Relaxed structures: P63/mmc La(0001) on I4/mcm CuAl2(110)

12 cells of La(0001) on 7 of CuAl2(110), with [01-10] along [1-1-5]; the film is strained by −0.4% and −2.4% in the plane and +2.0% along its normal. The learned potential PET-MAD placed the film on the substrate, for up to three pairs of terminations. DFT then relaxed up to 6 Å on each side of the interface, with the rest of the substrate held and the rest of the film rigid, and the same atoms of each slab alone.

The interface (Al84Cu42La48), relaxed in r2SCAN+rVV10:
174
Lattice="-11.9781 4.2355 0 -9.5824 -8.4711 0 0 0 35.84" pbc="T T F"
Al -14.377 -6.35 6.805
Al -9.586 -6.35 6.805
Al -16.773 -2.114 6.805
Al -11.981 -2.114 6.805
Al -7.19 -2.114 6.805
Al -2.399 -2.114 6.805
Al -9.586 2.121 6.805
Cu -20.363 -4.234 7.244
Cu -17.966 -4.235 7.24
Cu -15.572 -4.234 7.244
Cu -13.175 -4.235 7.24
Cu -10.781 -4.234 7.244
Cu -8.384 -4.235 7.24
Cu -5.989 -4.234 7.244
Cu -15.571 0 7.24
Cu -13.176 0.002 7.244
Cu -10.78 0 7.24
Cu -8.385 0.002 7.244
Cu -5.988 0 7.24
Cu -3.594 0.002 7.244
Cu -1.197 0 7.24
Al -11.978 -6.352 7.953
Al -7.187 -6.352 7.953
Al -14.374 -2.116 7.953
Al -9.583 -2.116 7.953
Al -4.792 -2.116 7.953
Al -11.978 2.119 7.953
Al -7.187 2.119 7.953
Al -9.584 -7.717 9.346
Al -19.166 -4.982 9.345
Al -14.375 -4.982 9.345
Al -9.584 -4.982 9.345
Al -16.77 -3.481 9.346
Al -11.979 -3.481 9.346
Al -7.188 -3.481 9.346
Al -16.771 -0.746 9.345
Al -11.98 -0.746 9.345
Al -7.188 -0.746 9.345
Al -2.397 -0.746 9.345
Al -14.375 0.754 9.346
Al -9.584 0.754 9.346
Al -4.792 0.754 9.346
Al -11.978 -6.353 10.68
Al -7.186 -6.353 10.68
Al -14.373 -2.117 10.68
Al -9.582 -2.117 10.68
Al -4.791 -2.117 10.68
Al -11.978 2.118 10.68
Al -7.186 2.118 10.68
Cu -20.363 -4.236 11.432
Cu -17.967 -4.236 11.432
Cu -15.571 -4.236 11.432
Cu -13.176 -4.236 11.432
Cu -10.78 -4.236 11.432
Cu -8.385 -4.236 11.432
Cu -5.989 -4.236 11.432
Cu -15.571 0 11.432
Cu -13.176 0 11.432
Cu -10.78 0 11.432
Cu -8.385 0 11.432
Cu -5.989 0 11.432
Cu -3.593 0 11.432
Cu -1.198 0 11.432
Al -14.374 -6.353 12.201
Al -9.582 -6.353 12.201
Al -16.769 -2.118 12.201
Al -11.978 -2.118 12.201
Al -7.187 -2.118 12.201
Al -2.396 -2.118 12.201
Al -9.582 2.118 12.201
Al -7.204 -5.012 13.548
Al -4.815 -3.503 13.525
Al -14.334 -0.802 13.51
Al -4.809 -0.81 13.473
Al -11.933 0.762 13.535
Al -7.206 0.792 13.531
Al -2.402 0.83 13.466
Al -11.949 3.456 13.503
Al -16.787 -4.968 13.602
Al -11.977 -4.949 13.571
Al -19.153 -3.476 13.551
Al -14.405 -3.502 13.583
Al -9.58 -3.474 13.574
Al -9.557 -0.762 13.557
Al -14.335 2.104 14.843
Al -14.435 -6.329 14.906
Al -9.582 -6.298 14.916
Al -16.788 -2.173 14.919
Al -7.229 -2.171 14.922
Al -11.916 -2.105 14.939
Al -9.524 2.14 14.972
Cu -15.538 -0.025 15.544
Cu -3.603 -0.003 15.476
Cu -1.209 0.031 15.51
Cu -5.989 -4.306 15.644
Cu -20.372 -4.197 15.616
Cu -13.116 0.005 15.596
Cu -5.995 -0.032 15.561
Cu -8.39 -4.26 15.746
Cu -13.204 -4.242 15.688
Cu -10.788 -4.184 15.724
Cu -10.712 0.011 15.711
Cu -8.361 -0.003 15.728
Cu -15.605 -4.252 15.796
Cu -17.975 -4.212 15.811
Al -4.738 -2.16 16.375
Al -14.322 -2.102 16.445
Al -11.987 2.146 16.448
Al -12.033 -6.358 16.463
Al -7.228 -6.381 16.734
Al -7.199 2.107 16.697
Al -9.532 -2.121 16.779
Al -9.77 -7.67 17.64
Al -16.599 -0.843 17.635
Al -2.427 -0.762 17.578
Al -4.724 0.649 17.597
Al -7.027 -0.988 17.662
Al -14.357 0.802 17.652
Al -19.363 -4.894 17.815
Al -12.083 -3.397 17.801
Al -11.926 -0.584 17.796
Al -14.4 -5.041 17.912
Al -9.721 -4.845 17.93
Al -7.026 -3.818 17.898
Al -9.452 0.725 18.014
Al -16.859 -3.645 18.221
La -4.565 -2.045 19.636
La -12.184 -6.761 19.704
La -14.202 -1.686 19.69
La -12.325 2.343 19.674
La -6.659 1.242 19.899
La -8.355 -6.572 20.116
La -8.28 -2.316 20.195
La -17.51 -1.273 20.576
La -10.716 -0.367 20.823
La -9.019 3.089 20.835
La -11.172 -3.827 20.877
La -15.122 -4.419 21.085
La -1.342 0.365 22.825
La -14.565 0.799 22.829
La -4.989 -0.461 22.968
La -6.357 -3.805 23.171
La -12.47 -2.001 23.314
La -8.705 -1.114 23.309
La -13.356 -5.65 23.411
La -9.668 -4.996 23.457
La -19.388 -3.348 23.471
La -11.404 1.7 23.482
La -7.496 2.016 23.541
La -16.027 -2.604 23.572
La -11.122 -6.051 26.429
La -7.529 -5.345 26.429
La -17.111 -3.933 26.429
La -13.518 -3.227 26.429
La -9.924 -2.521 26.429
La -6.331 -1.815 26.429
La -2.737 -1.109 26.429
La -15.913 -0.404 26.429
La -12.32 0.302 26.429
La -8.726 1.008 26.429
La -5.133 1.714 26.429
La -11.122 3.832 26.429
La -13.12 -5.335 29.242
La -9.526 -4.629 29.242
La -5.933 -3.923 29.242
La -19.109 -3.217 29.242
La -15.515 -2.511 29.242
La -11.922 -1.806 29.242
La -8.329 -1.1 29.242
La -4.735 -0.394 29.242
La -1.142 0.312 29.242
La -14.318 1.018 29.242
La -10.724 1.724 29.242
La -7.131 2.43 29.242

The strained slab of P63/mmc La(0001) alone (La48), relaxed in r2SCAN+rVV10:
48
Lattice="-11.9781 4.2355 0 -9.5824 -8.4711 0 0 0 22.4" pbc="T T F"
La -9.466 -6.73 6.86
La -17.831 -1.766 6.888
La -14.258 -1.084 6.866
La -10.645 -0.36 6.887
La -7.071 0.331 6.866
La -3.461 1.053 6.886
La -15.407 -4.64 6.965
La -11.823 -3.985 6.965
La -8.218 -3.231 6.965
La -4.639 -2.573 6.968
La -13.009 2.417 6.963
La -9.426 3.072 6.968
La -19.445 -3.267 9.685
La -15.857 -2.525 9.699
La -12.26 -1.856 9.688
La -8.67 -1.113 9.698
La -5.071 -0.443 9.689
La -1.483 0.298 9.696
La -13.438 -5.383 9.786
La -9.82 -4.686 9.777
La -6.253 -3.971 9.792
La -14.609 0.962 9.777
La -11.045 1.672 9.788
La -7.421 2.375 9.782
La -11.216 -6.138 12.852
La -7.623 -5.433 12.852
La -17.205 -4.021 12.852
La -13.612 -3.315 12.852
La -10.019 -2.609 12.852
La -6.425 -1.903 12.852
La -2.832 -1.197 12.852
La -16.008 -0.491 12.852
La -12.414 0.215 12.852
La -8.821 0.921 12.852
La -5.227 1.627 12.852
La -11.216 3.744 12.852
La -13.214 -5.423 15.664
La -9.621 -4.717 15.664
La -6.027 -4.011 15.664
La -19.203 -3.305 15.664
La -15.61 -2.599 15.664
La -12.016 -1.893 15.664
La -8.423 -1.187 15.664
La -4.829 -0.481 15.664
La -1.236 0.225 15.664
La -14.412 0.93 15.664
La -10.819 1.636 15.664
La -7.225 2.342 15.664

The interface (Al84Cu42La48), relaxed in r2SCAN+rVV10:
174
Lattice="-11.9781 4.2355 0 -9.5824 -8.4711 0 0 0 35.84" pbc="T T F"
Al -9.591 -7.723 6.854
Al -19.17 -4.974 6.852
Al -14.379 -4.974 6.852
Al -9.588 -4.974 6.852
Al -16.777 -3.487 6.854
Al -11.986 -3.487 6.854
Al -7.195 -3.487 6.854
Al -16.774 -0.738 6.852
Al -11.983 -0.738 6.852
Al -7.192 -0.738 6.852
Al -2.401 -0.738 6.852
Al -14.382 0.748 6.854
Al -9.591 0.748 6.854
Al -4.8 0.748 6.854
Al -11.982 -6.35 8.102
Al -7.191 -6.35 8.102
Al -14.378 -2.114 8.102
Al -9.587 -2.114 8.102
Al -4.796 -2.114 8.102
Al -11.982 2.121 8.102
Al -7.191 2.121 8.102
Cu -20.366 -4.23 8.988
Cu -17.971 -4.231 8.99
Cu -15.575 -4.23 8.988
Cu -13.18 -4.231 8.99
Cu -10.784 -4.23 8.988
Cu -8.389 -4.231 8.99
Cu -5.992 -4.23 8.988
Cu -15.576 0.005 8.99
Cu -13.179 0.005 8.988
Cu -10.784 0.005 8.99
Cu -8.388 0.005 8.988
Cu -5.993 0.005 8.99
Cu -3.597 0.005 8.988
Cu -1.202 0.005 8.99
Al -14.379 -6.348 9.691
Al -9.588 -6.348 9.691
Al -16.775 -2.112 9.691
Al -11.983 -2.112 9.691
Al -7.192 -2.112 9.691
Al -2.401 -2.112 9.691
Al -9.588 2.123 9.691
Al -16.771 -5.002 11.084
Al -11.98 -5.002 11.084
Al -7.189 -5.002 11.084
Al -19.168 -3.455 11.086
Al -14.377 -3.454 11.086
Al -9.586 -3.455 11.086
Al -4.794 -3.455 11.086
Al -14.376 -0.767 11.084
Al -9.585 -0.767 11.084
Al -4.793 -0.767 11.084
Al -11.981 0.781 11.086
Al -7.19 0.781 11.086
Al -2.399 0.781 11.086
Al -11.98 3.469 11.084
Al -14.374 -6.353 12.411
Al -9.582 -6.353 12.411
Al -16.769 -2.118 12.411
Al -11.978 -2.118 12.411
Al -7.187 -2.118 12.411
Al -2.396 -2.118 12.411
Al -9.582 2.118 12.411
Cu -15.574 -4.261 13.163
Cu -20.363 -4.245 13.163
Cu -17.972 -4.245 13.176
Cu -13.176 -4.236 13.161
Cu -10.777 -4.206 13.165
Cu -8.386 -4.22 13.174
Cu -5.992 -4.224 13.173
Cu -15.572 0.008 13.172
Cu -13.166 -0.01 13.19
Cu -10.774 0.018 13.209
Cu -8.39 0.002 13.224
Cu -6.003 -0.018 13.203
Cu -3.606 0.013 13.182
Cu -1.2 -0.002 13.163
Al -7.19 -6.351 13.938
Al -11.956 -6.338 13.916
Al -14.389 -2.13 13.915
Al -9.579 -2.099 13.983
Al -4.789 -2.117 13.987
Al -11.987 2.121 13.979
Al -7.192 2.105 13.975
Al -9.567 -7.692 15.249
Al -16.75 -3.496 15.245
Al -2.38 -0.755 15.244
Al -19.172 -5.036 15.259
Al -14.375 -4.991 15.258
Al -9.602 -4.962 15.258
Al -11.985 -3.469 15.263
Al -7.203 -3.434 15.27
Al -16.795 -0.771 15.255
Al -11.96 -0.724 15.332
Al -14.38 0.742 15.269
Al -4.822 0.73 15.302
Al -7.203 -0.689 15.425
Al -9.586 0.687 15.439
Al -11.883 -6.306 16.584
Al -7.226 -6.345 16.646
Al -14.451 -2.157 16.575
Al -4.792 -2.104 16.699
Al -9.595 -2.043 16.656
Al -7.194 2.046 16.652
Al -11.978 2.097 16.68
Cu -17.94 -4.257 17.285
Cu -20.368 -4.228 17.336
Cu -13.187 -4.232 17.349
Cu -8.43 -4.212 17.331
Cu -6.004 -4.231 17.337
Cu -15.575 -0.053 17.339
Cu -3.547 0.011 17.311
Cu -1.206 0.052 17.337
Cu -15.595 -4.254 17.432
Cu -10.77 -4.212 17.421
Cu -13.227 -0.021 17.379
Cu -5.968 -0.008 17.618
Cu -10.813 0.012 17.666
Al -14.275 -6.355 17.838
Cu -8.389 0 17.781
Al -12.089 -2.136 17.926
Al -7.161 -2.191 18.048
Al -16.873 -2.085 17.994
Al -14.373 2.107 17.995
Al -9.509 -6.381 18.129
Al -9.602 2.196 18.055
La -11.932 -5.529 19.946
La -14.559 -2.764 19.949
La -9.825 -2.3 19.916
La -6.863 2.271 19.936
La -12.283 3.521 19.977
La -7.476 -4.776 20.104
La -18.82 -3.688 20.053
La -4.382 -3.575 20.054
La -3.959 -0.186 20.239
La -12.776 0.032 20.388
La -7.068 -1.062 20.93
La -9.704 1.141 20.987
La -9.552 -6.58 22.927
La -17.623 -1.682 23.106
La -3.609 1.186 23.136
La -11.955 -3.633 23.238
La -13.085 2.489 23.181
La -15.547 -4.506 23.277
La -8.36 -3.204 23.402
La -4.694 -2.394 23.356
La -14.373 -1.045 23.429
La -19.189 -4.971 23.456
La -10.639 -0.473 23.504
La -7.068 0.628 23.567
La -11.501 -5.898 26.333
La -7.908 -5.192 26.333
La -17.49 -3.78 26.333
La -13.897 -3.074 26.333
La -10.303 -2.368 26.333
La -6.71 -1.662 26.333
La -3.116 -0.956 26.333
La -16.292 -0.25 26.333
La -12.699 0.455 26.333
La -9.105 1.161 26.333
La -5.512 1.867 26.333
La -11.501 3.985 26.333
La -13.499 -5.182 29.145
La -9.905 -4.476 29.145
La -6.312 -3.77 29.145
La -19.488 -3.064 29.145
La -15.894 -2.358 29.145
La -12.301 -1.653 29.145
La -8.708 -0.947 29.145
La -5.114 -0.241 29.145
La -1.521 0.465 29.145
La -14.697 1.171 29.145
La -11.103 1.877 29.145
La -7.51 2.583 29.145
